Relaxed structures from a DFT study of N at the coincidence interface of Rh(111) with Si-terminated 3C-SiC(111)

They can include metastable forms and reference structures, such as a clean host or a free molecule. Learned potentials proposed many of the starting structures, and made any amorphous part.

A periodic cell (C36NRh84Si36), relaxed in r2SCAN with the first 30 atoms held:
157
Lattice="8.0618 4.6545 0 -8.0618 4.6545 0 0 0 25.4217" pbc="T T T"
Si -5.378 3.107 21.382
Si -0.003 3.106 21.382
Si 5.372 3.107 21.382
Si -2.696 4.651 21.382
Si 2.679 4.651 21.382
Si 8.053 4.651 21.382
Si -5.375 6.2 21.382
Si 0 6.201 21.382
Si 5.374 6.201 21.382
C -4.483 4.653 21.872
C 0.892 4.653 21.872
C 6.267 4.653 21.872
C 0.892 1.55 22.005
C -1.796 3.102 22.023
C 3.579 3.101 22.023
C -1.795 6.204 22.005
C 3.579 6.204 22.005
C 0.892 7.756 22.023
Rh -3.145 2.312 23.864
Rh -0.437 2.327 23.864
Rh 2.23 2.311 23.864
Rh -7.18 4.664 23.864
Rh -4.483 4.653 23.932
Rh -1.805 4.665 23.864
Rh 0.892 4.653 23.932
Rh 3.57 4.665 23.864
Rh 6.267 4.653 23.932
Rh -3.124 6.982 23.864
Rh -0.458 6.966 23.864
Rh 2.251 6.982 23.864
Rh 0.885 1.552 0.591
Rh -5.842 3.868 0.648
Rh -4.492 6.218 0.649
Rh -1.8 6.206 0.591
Rh 3.574 6.206 0.59
Rh -1.807 1.564 0.651
Rh -3.13 3.875 0.65
Rh -0.467 3.868 0.651
Rh 2.244 3.875 0.652
Rh 4.908 3.868 0.651
Rh 0.882 6.218 0.651
Rh -0.443 8.529 0.652
Rh -0.462 0.777 2.812
Rh -4.494 3.102 2.811
Rh -1.806 3.104 2.841
Rh 0.88 3.1 2.813
Rh 3.568 3.102 2.842
Rh -5.838 5.43 2.811
Rh -3.149 5.431 2.812
Rh -0.464 5.431 2.813
Rh 2.225 5.43 2.814
Rh 4.908 5.43 2.813
Rh -1.806 7.756 2.813
Rh 0.88 7.756 2.841
Rh -3.157 2.327 5.007
Rh -0.469 2.326 5.014
Rh 2.216 2.33 5.008
Rh -7.189 4.657 5.005
Rh -4.497 4.657 5.008
Rh -1.81 4.655 5.012
Rh 0.873 4.653 5.014
Rh 3.565 4.655 5.015
Rh 6.248 4.652 5.013
Rh -3.155 6.982 5.011
Rh -0.474 6.981 5.016
Rh 2.216 6.974 5.006
Rh -1.82 1.555 7.191
Rh 0.854 1.55 7.206
Rh -5.852 3.884 7.155
Rh -3.163 3.881 7.185
Rh -0.474 3.891 7.198
Rh 2.205 3.865 7.198
Rh 4.898 3.883 7.198
Rh -4.491 6.201 7.191
Rh -1.811 6.209 7.215
Rh 0.882 6.202 7.2
Rh 3.551 6.193 7.204
Rh -0.48 8.533 7.196
Rh 0.822 7.73 9.349
Rh -0.532 0.788 9.375
Rh -4.442 3.084 9.35
Rh -1.816 3.117 9.371
Rh 0.844 3.108 9.401
Rh 3.563 3.103 9.376
Rh -3.14 5.438 9.396
Rh -0.458 5.423 9.407
Rh 2.201 5.38 9.38
Rh 4.899 5.419 9.403
Rh -5.827 5.505 9.356
Rh -1.829 7.775 9.402
N -5.699 3.96 10.597
Rh -3.121 2.291 11.603
Rh -0.474 2.345 11.591
Rh 2.218 2.357 11.601
Rh -1.859 4.645 11.583
Rh -7.287 4.696 11.607
Rh 3.519 4.656 11.588
Rh -0.517 6.939 11.595
Rh -3.173 6.998 11.596
Rh 6.231 4.64 11.686
Rh 0.843 4.658 11.71
Rh 2.22 6.931 11.67
Rh -4.544 4.632 12.074
Si -2.701 1.593 13.818
Si 2.666 1.612 13.837
Si -0.009 3.054 13.807
Si -8.004 4.662 13.835
Si -2.599 4.654 13.844
Si 2.748 4.661 13.816
Si -0.008 6.256 13.805
Si -2.701 7.711 13.808
Si 2.677 7.695 13.879
C -4.454 4.662 14.404
C 0.907 4.656 14.367
C 6.279 4.654 14.375
C 0.907 1.556 14.525
C -1.773 3.097 14.514
C 3.596 3.111 14.514
C -1.773 6.212 14.514
C 3.604 6.197 14.534
C 0.903 7.762 14.523
Si -4.465 4.66 16.338
Si 0.902 4.655 16.325
Si 6.275 4.653 16.33
Si 0.904 1.555 16.384
Si -1.781 3.101 16.379
Si 3.591 3.106 16.379
Si -1.781 6.209 16.378
Si 3.594 6.203 16.391
Si 0.901 7.758 16.385
C -0.895 1.54 16.979
C -3.58 3.114 16.98
C 1.793 3.116 16.979
C -6.249 4.656 16.978
C -0.878 4.655 16.976
C 4.498 4.653 16.985
C -3.579 6.2 16.979
C 1.792 6.195 16.979
C -0.896 7.768 16.982
Si -0.897 1.543 18.869
Si -3.584 3.11 18.87
Si 1.79 3.111 18.868
Si -6.258 4.655 18.869
Si -0.885 4.654 18.867
Si 4.49 4.653 18.872
Si -3.583 6.2 18.869
Si 1.79 6.197 18.869
Si -0.898 7.764 18.87
C -2.692 1.564 19.48
C 2.683 1.564 19.479
C -0.006 3.091 19.479
C -8.045 4.653 19.48
C -2.671 4.654 19.48
C 2.703 4.653 19.481
C -0.005 6.218 19.48
C -2.693 7.745 19.482
C 2.681 7.745 19.48

A periodic cell (C36NRh84Si36), relaxed in r2SCAN with the first 30 atoms held:
157
Lattice="8.0618 4.6545 0 -8.0618 4.6545 0 0 0 25.4217" pbc="T T T"
Si -5.378 3.107 21.382
Si -0.003 3.106 21.382
Si 5.372 3.107 21.382
Si -2.696 4.651 21.382
Si 2.679 4.651 21.382
Si 8.053 4.651 21.382
Si -5.375 6.2 21.382
Si 0 6.201 21.382
Si 5.374 6.201 21.382
C -4.483 4.653 21.872
C 0.892 4.653 21.872
C 6.267 4.653 21.872
C 0.892 1.55 22.005
C -1.796 3.102 22.023
C 3.579 3.101 22.023
C -1.795 6.204 22.005
C 3.579 6.204 22.005
C 0.892 7.756 22.023
Rh -3.145 2.312 23.864
Rh -0.437 2.327 23.864
Rh 2.23 2.311 23.864
Rh -7.18 4.664 23.864
Rh -4.483 4.653 23.932
Rh -1.805 4.665 23.864
Rh 0.892 4.653 23.932
Rh 3.57 4.665 23.864
Rh 6.267 4.653 23.932
Rh -3.124 6.982 23.864
Rh -0.458 6.966 23.864
Rh 2.251 6.982 23.864
Rh 0.892 1.552 0.59
Rh -1.795 6.207 0.593
Rh 3.579 6.207 0.593
Rh -1.799 1.565 0.653
Rh -5.837 3.869 0.653
Rh -3.125 3.876 0.653
Rh -0.461 3.868 0.653
Rh 2.25 3.875 0.653
Rh 4.914 3.869 0.653
Rh -4.487 6.219 0.653
Rh 0.888 6.218 0.652
Rh -0.437 8.53 0.653
Rh -0.45 0.778 2.816
Rh -4.482 3.103 2.816
Rh -1.797 3.104 2.846
Rh 0.892 3.102 2.815
Rh 3.581 3.105 2.845
Rh -5.828 5.432 2.816
Rh -3.137 5.433 2.816
Rh -0.453 5.432 2.816
Rh 2.238 5.433 2.817
Rh 4.922 5.432 2.816
Rh -1.795 7.757 2.815
Rh 0.893 7.756 2.845
Rh -3.141 2.33 5.018
Rh -0.453 2.329 5.012
Rh 2.237 2.332 5.011
Rh -7.168 4.655 5.011
Rh -4.48 4.655 5.016
Rh -1.794 4.662 5.016
Rh 0.893 4.659 5.017
Rh 3.581 4.661 5.018
Rh 6.265 4.656 5.016
Rh -3.136 6.981 5.016
Rh -0.454 6.984 5.016
Rh 2.238 6.982 5.019
Rh -1.79 1.561 7.198
Rh 0.893 1.556 7.175
Rh -5.834 3.884 7.199
Rh -3.154 3.883 7.201
Rh -0.459 3.89 7.199
Rh 2.24 3.875 7.198
Rh 4.931 3.896 7.201
Rh -4.471 6.212 7.2
Rh -1.794 6.21 7.221
Rh 0.9 6.196 7.2
Rh 3.579 6.21 7.222
Rh -0.453 8.527 7.2
Rh -1.833 3.13 9.348
Rh 3.619 3.131 9.348
Rh 0.893 7.718 9.349
Rh -0.521 0.734 9.377
Rh -4.493 3.111 9.419
Rh 0.887 3.188 9.373
Rh -5.749 5.399 9.377
Rh -3.14 5.426 9.419
Rh -0.443 5.436 9.418
Rh 2.238 5.422 9.42
Rh 4.933 5.441 9.419
Rh -1.8 7.765 9.418
N 0.893 1.554 10.546
Rh -3.126 2.311 11.579
Rh -1.796 4.656 11.577
Rh 3.556 4.658 11.579
Rh -3.137 6.991 11.576
Rh -0.446 6.983 11.577
Rh 2.249 7.006 11.578
Rh -0.523 2.371 11.681
Rh 2.31 2.369 11.682
Rh -7.168 4.577 11.685
Rh -4.43 4.631 11.835
Rh 6.221 4.627 11.833
Rh 0.891 4.714 11.826
Si -2.717 1.605 13.806
Si 2.742 4.647 13.806
Si -2.633 4.653 13.805
Si -0.034 6.255 13.805
Si -2.722 7.705 13.806
Si 2.647 7.707 13.807
Si 2.655 1.594 13.852
Si -0.029 3.057 13.852
Si -8.015 4.654 13.853
C -4.485 4.651 14.363
C 0.893 4.653 14.364
C 6.264 4.655 14.363
C 0.891 1.55 14.536
C -1.802 3.107 14.523
C 3.585 3.104 14.523
C -1.796 6.204 14.502
C 3.578 6.204 14.501
C 0.889 7.748 14.523
Si -4.482 4.65 16.326
Si 0.893 4.655 16.327
Si 6.263 4.653 16.327
Si 0.891 1.55 16.392
Si -1.799 3.103 16.382
Si 3.581 3.103 16.382
Si -1.796 6.204 16.369
Si 3.578 6.204 16.367
Si 0.892 7.752 16.382
C -0.909 1.539 16.977
C -3.596 3.11 16.975
C 1.782 3.114 16.978
C -6.261 4.651 16.977
C -0.887 4.655 16.972
C 4.486 4.656 16.975
C -3.592 6.192 16.972
C 1.784 6.193 16.975
C -0.908 7.766 16.972
Si -0.906 1.542 18.869
Si -3.593 3.108 18.867
Si 1.783 3.11 18.869
Si -6.265 4.652 18.869
Si -0.891 4.654 18.865
Si 4.483 4.654 18.867
Si -3.591 6.196 18.865
Si 1.784 6.196 18.867
Si -0.906 7.763 18.865
C -2.699 1.563 19.479
C 2.677 1.562 19.477
C -0.012 3.09 19.477
C -8.052 4.651 19.477
C -2.677 4.651 19.477
C 2.698 4.652 19.479
C -0.01 6.218 19.477
C -2.7 7.744 19.477
C 2.675 7.743 19.479

A periodic cell (C36NRh84Si36), relaxed in r2SCAN with the first 30 atoms held:
157
Lattice="8.0618 4.6545 0 -8.0618 4.6545 0 0 0 25.4217" pbc="T T T"
Si -5.378 3.107 21.382
Si -0.003 3.106 21.382
Si 5.372 3.107 21.382
Si -2.696 4.651 21.382
Si 2.679 4.651 21.382
Si 8.053 4.651 21.382
Si -5.375 6.2 21.382
Si 0 6.201 21.382
Si 5.374 6.201 21.382
C -4.483 4.653 21.872
C 0.892 4.653 21.872
C 6.267 4.653 21.872
C 0.892 1.55 22.005
C -1.796 3.102 22.023
C 3.579 3.101 22.023
C -1.795 6.204 22.005
C 3.579 6.204 22.005
C 0.892 7.756 22.023
Rh -3.145 2.312 23.864
Rh -0.437 2.327 23.864
Rh 2.23 2.311 23.864
Rh -7.18 4.664 23.864
Rh -4.483 4.653 23.932
Rh -1.805 4.665 23.864
Rh 0.892 4.653 23.932
Rh 3.57 4.665 23.864
Rh 6.267 4.653 23.932
Rh -3.124 6.982 23.864
Rh -0.458 6.966 23.864
Rh 2.251 6.982 23.864
Rh -1.801 1.565 0.646
Rh 0.892 1.552 0.586
Rh -5.836 3.868 0.645
Rh -3.123 3.877 0.646
Rh -0.461 3.867 0.646
Rh 2.25 3.875 0.646
Rh 4.913 3.869 0.646
Rh -4.486 6.22 0.645
Rh -1.795 6.207 0.586
Rh 0.888 6.22 0.644
Rh 3.579 6.207 0.586
Rh -0.436 8.53 0.645
Rh -0.451 0.779 2.804
Rh -4.48 3.104 2.803
Rh -1.794 3.104 2.835
Rh 0.893 3.1 2.803
Rh 3.58 3.104 2.834
Rh -5.825 5.433 2.803
Rh -3.134 5.435 2.804
Rh -0.452 5.431 2.803
Rh 2.237 5.431 2.803
Rh 4.92 5.434 2.804
Rh -1.796 7.759 2.803
Rh 0.893 7.758 2.83
Rh -3.139 2.331 5.005
Rh -0.45 2.329 5.005
Rh 2.235 2.331 5.004
Rh 0.893 4.646 4.988
Rh -7.166 4.661 4.991
Rh -4.471 4.662 4.988
Rh -1.793 4.658 5.005
Rh 3.582 4.659 5.004
Rh 6.258 4.663 4.988
Rh -3.138 6.983 5.005
Rh -0.455 6.985 4.99
Rh 2.239 6.98 4.991
Rh -5.802 3.904 7.143
Rh 0.901 6.18 7.142
Rh -0.481 8.546 7.142
Rh 0.894 1.548 7.213
Rh -1.791 1.556 7.185
Rh -3.139 3.882 7.184
Rh -0.45 3.885 7.185
Rh 2.229 3.87 7.185
Rh 4.917 3.896 7.186
Rh -4.467 6.21 7.185
Rh -1.788 6.213 7.213
Rh 3.575 6.213 7.213
Rh 0.893 7.762 9.16
Rh -0.471 0.779 9.374
Rh -4.47 3.126 9.373
Rh -1.794 3.108 9.354
Rh 0.888 3.111 9.387
Rh 3.58 3.108 9.358
Rh -5.795 5.443 9.37
Rh -3.138 5.428 9.389
Rh -0.438 5.417 9.374
Rh 2.229 5.405 9.371
Rh 4.931 5.438 9.389
Rh -1.816 7.782 9.369
N 0.893 7.758 11.007
Rh -3.099 2.306 11.578
Rh 2.257 2.332 11.584
Rh -0.443 2.377 11.577
Rh -1.835 4.642 11.577
Rh 0.893 4.63 11.649
Rh 3.571 4.641 11.584
Rh -4.452 4.677 11.648
Rh 6.241 4.678 11.648
Rh -3.149 7.006 11.584
Rh -7.185 4.81 11.759
Rh -0.578 6.897 11.761
Rh 2.382 6.927 11.758
Si -2.72 1.598 13.813
Si 2.651 1.597 13.809
Si -0.03 3.053 13.814
Si -2.635 4.655 13.814
Si 2.74 4.658 13.809
Si -2.715 7.705 13.81
Si -8.036 4.655 13.903
Si -0.019 6.23 13.903
Si 2.67 7.731 13.905
C 0.901 4.642 14.39
C -4.477 4.667 14.39
C 6.252 4.652 14.39
C 0.89 1.559 14.536
C -1.795 3.102 14.511
C 3.579 3.102 14.51
C -1.802 6.199 14.536
C 3.587 6.202 14.536
C 0.892 7.756 14.557
Si 0.896 4.646 16.342
Si -4.478 4.661 16.342
Si 6.258 4.653 16.342
Si 0.893 1.554 16.395
Si -1.795 3.102 16.377
Si 3.579 3.102 16.376
Si -1.8 6.204 16.395
Si 3.582 6.202 16.395
Si 0.892 7.756 16.412
C -0.907 1.54 16.983
C -3.592 3.114 16.982
C 1.786 3.11 16.989
C -6.26 4.657 16.99
C -0.887 4.651 16.983
C 4.483 4.65 16.989
C -3.594 6.199 16.989
C 1.784 6.191 16.99
C -0.91 7.766 16.99
Si -0.905 1.543 18.871
Si -3.59 3.109 18.871
Si 1.785 3.108 18.875
Si -6.265 4.655 18.876
Si -0.891 4.652 18.871
Si 4.482 4.652 18.875
Si -3.592 6.199 18.875
Si 1.784 6.195 18.876
Si -0.906 7.763 18.876
C -2.698 1.563 19.482
C 2.677 1.563 19.485
C -0.011 3.089 19.482
C -8.052 4.653 19.483
C -2.677 4.653 19.482
C 2.698 4.651 19.485
C -0.011 6.217 19.483
C -2.7 7.744 19.485
C 2.676 7.744 19.483

A periodic cell (C36NRh83Si36), relaxed in r2SCAN with the first 30 atoms held:
156
Lattice="8.0618 4.6545 0 -8.0618 4.6545 0 0 0 25.4217" pbc="T T T"
Si -5.378 3.107 21.382
Si -0.003 3.106 21.382
Si 5.372 3.107 21.382
Si -2.696 4.651 21.382
Si 2.679 4.651 21.382
Si 8.053 4.651 21.382
Si -5.375 6.2 21.382
Si 0 6.201 21.382
Si 5.374 6.201 21.382
C -4.483 4.653 21.872
C 0.892 4.653 21.872
C 6.267 4.653 21.872
C 0.892 1.55 22.005
C -1.796 3.102 22.023
C 3.579 3.101 22.023
C -1.795 6.204 22.005
C 3.579 6.204 22.005
C 0.892 7.756 22.023
Rh -3.145 2.312 23.864
Rh -0.437 2.327 23.864
Rh 2.23 2.311 23.864
Rh -7.18 4.664 23.864
Rh -4.483 4.653 23.932
Rh -1.805 4.665 23.864
Rh 0.892 4.653 23.932
Rh 3.57 4.665 23.864
Rh 6.267 4.653 23.932
Rh -3.124 6.982 23.864
Rh -0.458 6.966 23.864
Rh 2.251 6.982 23.864
Rh 0.899 1.557 0.592
Rh -1.788 6.211 0.594
Rh 3.586 6.21 0.595
Rh -1.792 1.569 0.656
Rh -5.829 3.872 0.656
Rh -3.117 3.881 0.656
Rh -0.454 3.873 0.657
Rh 2.257 3.879 0.654
Rh 4.92 3.873 0.657
Rh -4.479 6.223 0.655
Rh 0.895 6.224 0.655
Rh -0.43 8.536 0.656
Rh -0.439 0.787 2.824
Rh -4.468 3.111 2.819
Rh -1.782 3.114 2.849
Rh 0.906 3.113 2.821
Rh -5.813 5.443 2.819
Rh -3.122 5.441 2.822
Rh -0.439 5.441 2.821
Rh 2.251 5.441 2.82
Rh 4.936 5.44 2.821
Rh -1.779 7.766 2.819
Rh 0.908 7.768 2.85
Rh 3.594 3.111 2.85
Rh -3.118 2.341 5.019
Rh -0.433 2.339 5.021
Rh 2.254 2.346 5.025
Rh -7.15 4.673 5.019
Rh -4.461 4.669 5.015
Rh -1.766 4.67 5.03
Rh 0.914 4.668 5.025
Rh 3.601 4.67 5.02
Rh 6.285 4.666 5.034
Rh -3.116 6.995 5.021
Rh -0.43 6.999 5.019
Rh 2.256 6.995 5.029
Rh -1.755 1.571 7.216
Rh 0.915 1.576 7.226
Rh -5.804 3.897 7.188
Rh -3.116 3.891 7.198
Rh -0.419 3.907 7.221
Rh 2.255 3.888 7.22
Rh 4.949 3.907 7.214
Rh -4.444 6.232 7.197
Rh -1.76 6.23 7.23
Rh 0.924 6.217 7.213
Rh 3.609 6.211 7.222
Rh -0.425 8.549 7.222
Rh -5.772 5.469 9.326
Rh -0.42 0.801 9.427
Rh -4.465 3.115 9.362
Rh -1.763 3.138 9.371
Rh 3.589 3.131 9.405
Rh 2.256 5.432 9.421
Rh -3.103 5.463 9.368
Rh -0.406 5.452 9.425
Rh 4.981 5.454 9.407
Rh -1.761 7.807 9.407
Rh 0.935 7.789 9.39
Rh 0.945 3.132 9.452
Rh -4.406 4.706 11.493
Rh -3.097 2.341 11.591
Rh -0.423 2.405 11.57
Rh -1.803 4.671 11.6
Rh 3.591 4.699 11.564
Rh -7.121 4.755 11.58
Rh -3.101 7.044 11.554
Rh -0.408 7.009 11.593
Rh 2.294 7.029 11.593
Rh 0.93 4.698 11.716
Rh 6.323 4.677 11.74
N -5.683 5.924 12.209
Si -2.743 1.588 13.806
Si -0.067 3.059 13.812
Si -2.675 4.644 13.82
Si 2.714 4.65 13.777
Si -8.039 4.652 13.798
Si -0.058 6.25 13.8
Si -2.738 7.697 13.786
Si 2.647 7.7 13.834
Si 2.615 1.517 13.924
C 0.868 4.651 14.337
C 6.236 4.642 14.351
C 0.849 1.551 14.525
C -1.823 3.093 14.512
C 3.535 3.067 14.452
C -4.497 4.618 14.451
C -1.82 6.198 14.502
C 3.559 6.183 14.509
C 0.869 7.754 14.499
Si 3.56 3.086 16.349
Si 0.878 4.648 16.311
Si 6.25 4.643 16.317
Si 0.863 1.544 16.382
Si -1.815 3.092 16.376
Si -4.491 4.629 16.355
Si -1.813 6.198 16.367
Si 3.565 6.192 16.372
Si 0.875 7.753 16.368
C -0.928 1.53 16.977
C -3.604 3.09 16.993
C 1.766 3.106 16.963
C -6.283 4.647 16.983
C -0.901 4.646 16.965
C 4.469 4.635 16.958
C -3.606 6.189 16.975
C 1.766 6.188 16.965
C -0.921 7.759 16.968
Si -0.916 1.536 18.868
Si -3.599 3.097 18.873
Si 1.776 3.105 18.86
Si -6.278 4.648 18.868
Si -0.899 4.649 18.861
Si 4.473 4.643 18.859
Si -3.599 6.195 18.864
Si 1.774 6.193 18.861
Si -0.913 7.759 18.863
C 2.669 1.559 19.477
C -0.019 3.085 19.474
C -2.684 4.647 19.476
C 2.689 4.648 19.474
C -0.018 6.213 19.475
C 5.355 6.206 19.481
C -2.706 7.74 19.478
C 2.666 7.739 19.479
C 0 9.302 19.48

A slab (C36NRh84Si36, net moment 0.4 μB), relaxed in r2SCAN with the first 30 atoms held:
157
Lattice="8.0618 4.6545 0 -8.0618 4.6545 0 0 0 36.14" pbc="T T F"
Si -5.377 3.107 14.035
Si -0.003 3.106 14.035
Si 5.372 3.107 14.035
Si -2.696 4.651 14.035
Si 2.679 4.651 14.035
Si 8.054 4.651 14.035
Si -5.374 6.2 14.035
Si 0 6.201 14.035
Si 5.375 6.201 14.035
C -4.483 4.653 14.525
C 0.892 4.653 14.525
C 6.267 4.653 14.525
C 0.892 1.55 14.658
C -1.795 3.102 14.677
C 3.579 3.101 14.677
C -1.795 6.204 14.658
C 3.579 6.204 14.658
C 0.892 7.756 14.677
Rh -3.145 2.312 16.517
Rh -0.436 2.327 16.517
Rh 2.23 2.311 16.517
Rh -7.179 4.664 16.517
Rh -1.804 4.665 16.517
Rh 3.57 4.665 16.517
Rh -3.123 6.982 16.517
Rh -0.457 6.966 16.517
Rh 2.251 6.982 16.517
Rh -4.483 4.653 16.585
Rh 0.892 4.653 16.585
Rh 6.267 4.653 16.585
N -0.9 4.652 5.457
Si 2.697 1.574 6.425
Si 8.029 4.653 6.415
Si 2.697 7.731 6.425
Si -0.13 3.321 6.504
Si -2.436 4.652 6.505
Si -0.13 5.984 6.504
Si -2.689 1.553 6.556
Si 2.681 4.653 6.552
Si -2.689 7.753 6.556
C 0.852 1.619 6.92
C -4.401 4.653 6.917
C 0.852 7.686 6.921
C 3.579 3.099 7.097
C 6.268 4.653 7.098
C 3.579 6.206 7.097
C -1.823 3.051 7.23
C 0.951 4.652 7.226
C -1.823 6.254 7.229
Si 0.877 1.574 8.914
Si -4.453 4.653 8.912
Si 0.877 7.731 8.914
Si 3.576 3.096 9.008
Si 6.272 4.653 9.003
Si 3.576 6.209 9.008
Si -1.802 3.088 9.073
Si 0.908 4.653 9.068
Si -1.802 6.217 9.073
C -6.271 4.653 9.488
C -0.887 1.539 9.62
C -3.602 3.111 9.619
C 1.786 3.087 9.619
C 4.477 4.653 9.61
C -3.601 6.194 9.619
C 1.787 6.217 9.619
C -0.888 7.766 9.62
C -0.896 4.653 9.655
Si -0.89 1.542 11.516
Si -3.598 3.11 11.517
Si 1.785 3.092 11.516
Si -6.271 4.653 11.463
Si -0.897 4.653 11.538
Si 4.477 4.653 11.513
Si -3.597 6.195 11.517
Si 1.786 6.213 11.516
Si -0.891 7.763 11.516
C -2.695 1.562 12.116
C 2.674 1.55 12.115
C -0.008 3.088 12.13
C -8.043 4.652 12.115
C -2.683 4.652 12.129
C 2.691 4.652 12.117
C -0.007 6.218 12.13
C -2.696 7.744 12.116
C 2.672 7.756 12.115
Rh 0.89 1.548 18.67
Rh -1.801 1.562 18.736
Rh -5.837 3.867 18.736
Rh -3.127 3.872 18.736
Rh -0.463 3.867 18.735
Rh 2.247 3.872 18.736
Rh 4.912 3.867 18.736
Rh -4.488 6.217 18.736
Rh -1.797 6.203 18.67
Rh 0.886 6.217 18.737
Rh 3.577 6.203 18.67
Rh -0.44 8.526 18.736
Rh -0.454 0.773 20.903
Rh -4.486 3.097 20.903
Rh -1.798 3.099 20.933
Rh 0.888 3.097 20.904
Rh 3.576 3.099 20.933
Rh -5.832 5.427 20.904
Rh -3.142 5.427 20.903
Rh -0.457 5.427 20.904
Rh 2.233 5.427 20.903
Rh 4.917 5.427 20.904
Rh -1.799 7.752 20.903
Rh 0.889 7.754 20.933
Rh -3.145 2.324 23.107
Rh -0.455 2.321 23.107
Rh 2.229 2.324 23.107
Rh -7.172 4.652 23.108
Rh -4.487 4.65 23.11
Rh -1.798 4.652 23.107
Rh 0.888 4.65 23.11
Rh 3.577 4.652 23.108
Rh 6.262 4.65 23.11
Rh -3.143 6.975 23.107
Rh -0.458 6.978 23.107
Rh 2.232 6.975 23.107
Rh -1.801 1.546 25.315
Rh 0.887 1.547 25.309
Rh -5.832 3.874 25.315
Rh -3.145 3.874 25.315
Rh -0.457 3.874 25.315
Rh 2.229 3.874 25.315
Rh 4.917 3.874 25.315
Rh -4.488 6.2 25.315
Rh -1.801 6.201 25.309
Rh 0.887 6.2 25.315
Rh 3.574 6.201 25.309
Rh -0.458 8.528 25.315
Rh -0.455 0.771 27.492
Rh -4.488 3.098 27.492
Rh -1.8 3.098 27.493
Rh 0.887 3.098 27.492
Rh 3.574 3.098 27.493
Rh -5.832 5.426 27.492
Rh -3.143 5.426 27.492
Rh -0.457 5.426 27.492
Rh 2.232 5.426 27.492
Rh 4.917 5.426 27.492
Rh -1.801 7.752 27.492
Rh 0.887 7.753 27.493
Rh -3.148 2.32 29.646
Rh -0.458 2.32 29.646
Rh 2.227 2.32 29.646
Rh -7.178 4.65 29.645
Rh -4.49 4.648 29.645
Rh -1.804 4.65 29.645
Rh 0.885 4.648 29.645
Rh 3.571 4.65 29.645
Rh 6.259 4.648 29.645
Rh -3.145 6.975 29.646
Rh -0.46 6.974 29.646
Rh 2.229 6.975 29.646
